Relaxed structures: Fm-3m BaF2(110) on I41/amd LuPO4(100)

3 cells of BaF2(110) on 2 of LuPO4(100), with [001] along [001]; the film is strained by +2.8% and −3.9% in the plane and +0.9% along its normal. The learned potential PET-MAD placed the film on the substrate, for up to three pairs of terminations. DFT then relaxed up to 6 Å on each side of the interface, with the rest of the substrate held and the rest of the film rigid, and the same atoms of each slab alone.

The interface (27 Ba, 54 F, 24 Lu, 96 O and 24 P atoms), relaxed in r2SCAN+rVV10:
225
Lattice="5.9127 0 0 0 13.4158 0 0 0 51.84" pbc="T T F"
O 5.445 0.002 6.551
O 4.899 3.353 6.551
O 5.445 6.71 6.551
O 4.899 10.06 6.551
P 4.429 0 7.663
O 3.42 1.177 7.657
O 1.014 2.176 7.654
P 0.005 3.354 7.661
O 1.014 4.531 7.652
O 3.42 5.53 7.653
P 4.429 6.708 7.663
O 3.42 7.885 7.657
O 1.014 8.884 7.654
P 0.005 10.062 7.661
O 1.014 11.239 7.652
O 3.42 12.238 7.653
Lu 1.398 0.001 7.804
Lu 3.037 3.356 7.805
Lu 1.398 6.709 7.804
Lu 3.037 10.064 7.805
O 5.315 -0.001 8.953
O 5.034 3.354 8.954
O 5.315 6.707 8.953
O 5.034 10.062 8.954
O 2.457 3.355 9.94
O 1.975 6.706 9.941
O 2.457 10.063 9.94
O 1.975 13.414 9.941
P 2.94 0 11.138
Lu 5.889 0.003 11.118
O 3.899 1.197 11.136
O 0.534 2.158 11.136
P 1.494 3.355 11.138
Lu 4.46 3.357 11.117
O 0.534 4.551 11.139
O 3.899 5.511 11.137
P 2.94 6.708 11.138
Lu 5.889 6.711 11.118
O 3.899 7.905 11.136
O 0.534 8.866 11.136
P 1.494 10.063 11.138
Lu 4.46 10.065 11.117
O 0.534 11.259 11.139
O 3.899 12.219 11.137
O 1.994 0 12.344
O 2.441 3.354 12.344
O 1.994 6.708 12.344
O 2.441 10.062 12.344
O 5.397 0 13.306
O 4.95 3.354 13.306
O 5.397 6.708 13.306
O 4.95 10.062 13.306
Lu 1.478 0 14.502
P 4.434 0 14.502
O 3.472 1.196 14.502
O 0.963 2.158 14.502
P 0 3.354 14.502
Lu 2.956 3.354 14.502
O 0.963 4.55 14.502
O 3.472 5.512 14.502
Lu 1.478 6.708 14.502
P 4.434 6.708 14.502
O 3.472 7.904 14.502
O 0.963 8.866 14.502
P 0 10.062 14.502
Lu 2.956 10.062 14.502
O 0.963 11.258 14.502
O 3.472 12.22 14.502
O 5.397 0 15.698
O 4.95 3.354 15.698
O 5.397 6.708 15.698
O 4.95 10.062 15.698
O 1.994 0 16.66
O 2.441 3.354 16.66
O 1.994 6.708 16.66
O 2.441 10.062 16.66
Lu 0 0 17.856
P 2.956 0 17.856
O 3.919 1.196 17.856
O 0.516 2.158 17.856
P 1.478 3.354 17.856
Lu 4.434 3.354 17.856
O 0.516 4.55 17.856
O 3.919 5.512 17.856
Lu 0 6.708 17.856
P 2.956 6.708 17.856
O 3.919 7.904 17.856
O 0.516 8.866 17.856
P 1.478 10.062 17.856
Lu 4.434 10.062 17.856
O 0.516 11.258 17.856
O 3.919 12.22 17.856
O 1.994 0 19.052
O 2.441 3.354 19.052
O 1.994 6.708 19.052
O 2.441 10.062 19.052
O 5.397 0 20.014
O 4.95 3.354 20.014
O 5.397 6.708 20.014
O 4.95 10.062 20.014
O 3.465 1.187 21.205
O 0.963 2.145 21.196
P 0.003 3.35 21.209
Lu 2.967 3.371 21.185
O 0.966 4.547 21.199
O 3.469 5.523 21.226
Lu 1.474 6.707 21.244
P 4.445 6.716 21.233
O 3.466 7.91 21.223
O 0.955 8.874 21.248
Lu 2.937 10.046 21.244
P 5.891 10.065 21.237
O 0.955 11.261 21.237
O 3.459 12.207 21.183
Lu 1.484 13.413 21.181
P 4.417 13.404 21.189
O 4.938 3.343 22.389
O 5.402 6.728 22.435
O 4.918 10.08 22.434
O 5.388 13.379 22.391
O 2.43 3.355 23.277
O 2.059 13.346 23.345
O 2.005 6.736 23.41
O 2.419 10.079 23.464
Lu 0.03 0.008 24.425
O 0.479 2.126 24.396
P 1.442 3.33 24.457
O 0.479 4.526 24.492
P 2.932 0.018 24.612
O 3.949 1.172 24.596
Lu 4.406 3.35 24.557
O 3.957 5.502 24.566
P 2.956 6.67 24.614
O 0.451 11.272 24.618
Lu 0.024 6.681 24.738
O 3.906 7.895 24.723
O 0.458 8.875 24.654
P 1.431 10.071 24.657
Lu 4.386 10.05 24.686
O 3.928 12.251 24.809
O 2.382 3.281 25.641
O 1.896 0.072 25.737
O 2.027 6.589 25.825
O 2.338 10.095 25.887
F 4.994 3.174 26.582
F 5.392 6.712 26.799
F 4.809 10.19 26.81
Ba 3.182 8.04 27.783
Ba 3.003 12.186 27.82
Ba 2.93 3.597 28.043
F 2.574 1.174 28.663
F 3.227 5.83 29.086
F 2.757 10.146 29.165
F 1.416 7.897 29.788
F 4.606 12.47 29.766
Ba 5.867 5.774 29.88
Ba 0.103 10.172 29.918
F 1.428 12.416 29.891
Ba 0.138 1.255 29.959
F 4.575 3.396 29.982
F 4.61 8.046 29.964
F 1.36 3.549 30.051
Ba 2.971 7.964 32.001
F 4.504 10.222 32.048
Ba 3.022 12.41 32.03
F 1.556 1.242 32.083
F 4.497 1.225 32.055
Ba 3.003 3.527 32.098
F 4.468 5.745 32.072
F 1.482 5.755 32.056
F 1.517 10.201 32.08
Ba 0.038 1.259 34.261
F 1.504 3.496 34.261
F 4.484 3.494 34.261
Ba 0.038 5.731 34.261
F 1.504 7.968 34.261
F 4.484 7.966 34.261
Ba 0.038 10.203 34.261
F 1.504 12.44 34.261
F 4.484 12.438 34.261
F 1.528 1.258 36.455
F 4.46 1.26 36.456
Ba 2.995 3.495 36.455
F 1.528 5.73 36.455
F 4.46 5.732 36.456
Ba 2.995 7.967 36.455
F 1.528 10.202 36.455
F 4.46 10.204 36.456
Ba 2.995 12.439 36.455
Ba 0.038 1.259 38.65
F 4.484 3.494 38.65
Ba 0.038 5.731 38.65
F 4.484 7.966 38.65
Ba 0.038 10.203 38.65
F 4.484 12.438 38.65
F 1.504 3.496 38.65
F 1.504 7.968 38.65
F 1.504 12.44 38.65
Ba 2.995 3.494 40.834
Ba 2.995 7.966 40.834
Ba 2.995 12.438 40.834
F 1.525 1.256 40.862
F 4.468 1.257 40.863
F 1.525 5.728 40.862
F 4.468 5.729 40.863
F 1.525 10.2 40.862
F 4.468 10.201 40.863
Ba 0.039 1.254 43.111
F 1.519 3.491 43.053
F 4.47 3.491 43.053
Ba 0.039 5.726 43.111
F 1.519 7.963 43.053
F 4.47 7.963 43.053
Ba 0.039 10.198 43.111
F 1.519 12.435 43.053
F 4.47 12.434 43.053
Ba 2.994 3.486 45.125
Ba 2.994 7.958 45.125
Ba 2.994 12.43 45.125
F 1.62 1.25 45.189
F 4.372 1.251 45.19
F 1.62 5.722 45.189
F 4.372 5.723 45.19
F 1.62 10.194 45.189
F 4.372 10.195 45.19

The strained slab of Fm-3m BaF2(110) alone (27 Ba and 54 F atoms), relaxed in r2SCAN+rVV10:
81
Lattice="5.9127 0 0 0 13.4158 0 0 0 30.72" pbc="T T F"
F 1.592 1.254 6.64
F 4.366 1.254 6.639
F 1.592 5.726 6.64
F 4.366 5.726 6.639
F 1.592 10.197 6.64
F 4.366 10.198 6.639
Ba 2.978 3.49 6.686
Ba 2.978 7.962 6.686
Ba 2.978 12.434 6.686
Ba 0.022 1.255 8.716
Ba 0.022 5.727 8.716
Ba 0.022 10.199 8.716
F 1.503 3.491 8.767
F 4.454 3.491 8.768
F 1.503 7.963 8.767
F 4.454 7.963 8.768
F 1.503 12.434 8.767
F 4.454 12.435 8.768
F 1.509 1.257 10.962
F 4.447 1.257 10.962
Ba 2.978 3.493 10.983
F 1.509 5.729 10.962
F 4.447 5.729 10.962
Ba 2.978 7.965 10.983
F 1.509 10.201 10.962
F 4.447 10.201 10.962
Ba 2.978 12.437 10.983
Ba 0.021 1.259 13.165
F 1.487 3.496 13.166
F 4.468 3.494 13.165
Ba 0.021 5.731 13.165
F 1.487 7.968 13.166
F 4.468 7.966 13.165
Ba 0.021 10.203 13.165
F 1.487 12.44 13.166
F 4.468 12.438 13.165
F 1.511 1.258 15.36
F 4.443 1.26 15.36
Ba 2.978 3.495 15.36
F 1.511 5.73 15.36
F 4.443 5.732 15.36
Ba 2.978 7.967 15.36
F 1.511 10.202 15.36
F 4.443 10.204 15.36
Ba 2.978 12.439 15.36
Ba 0.021 1.259 17.555
F 1.487 3.496 17.555
F 4.468 3.494 17.554
Ba 0.021 5.731 17.555
F 1.487 7.968 17.555
F 4.468 7.966 17.554
Ba 0.021 10.203 17.555
F 1.487 12.44 17.555
F 4.468 12.438 17.554
Ba 2.978 3.494 19.739
Ba 2.978 7.966 19.739
Ba 2.978 12.438 19.739
F 1.508 1.256 19.766
F 4.451 1.257 19.767
F 1.508 5.728 19.766
F 4.451 5.729 19.767
F 1.508 10.2 19.766
F 4.451 10.201 19.767
Ba 0.022 1.254 22.015
F 1.503 3.491 21.958
F 4.454 3.491 21.957
Ba 0.022 5.726 22.015
F 1.503 7.963 21.958
F 4.454 7.963 21.957
Ba 0.022 10.198 22.015
F 1.503 12.435 21.958
F 4.454 12.434 21.957
Ba 2.978 3.486 24.029
Ba 2.978 7.958 24.029
Ba 2.978 12.43 24.029
F 1.603 1.25 24.093
F 4.355 1.251 24.094
F 1.603 5.722 24.093
F 4.355 5.723 24.094
F 1.603 10.194 24.093
F 4.355 10.195 24.094
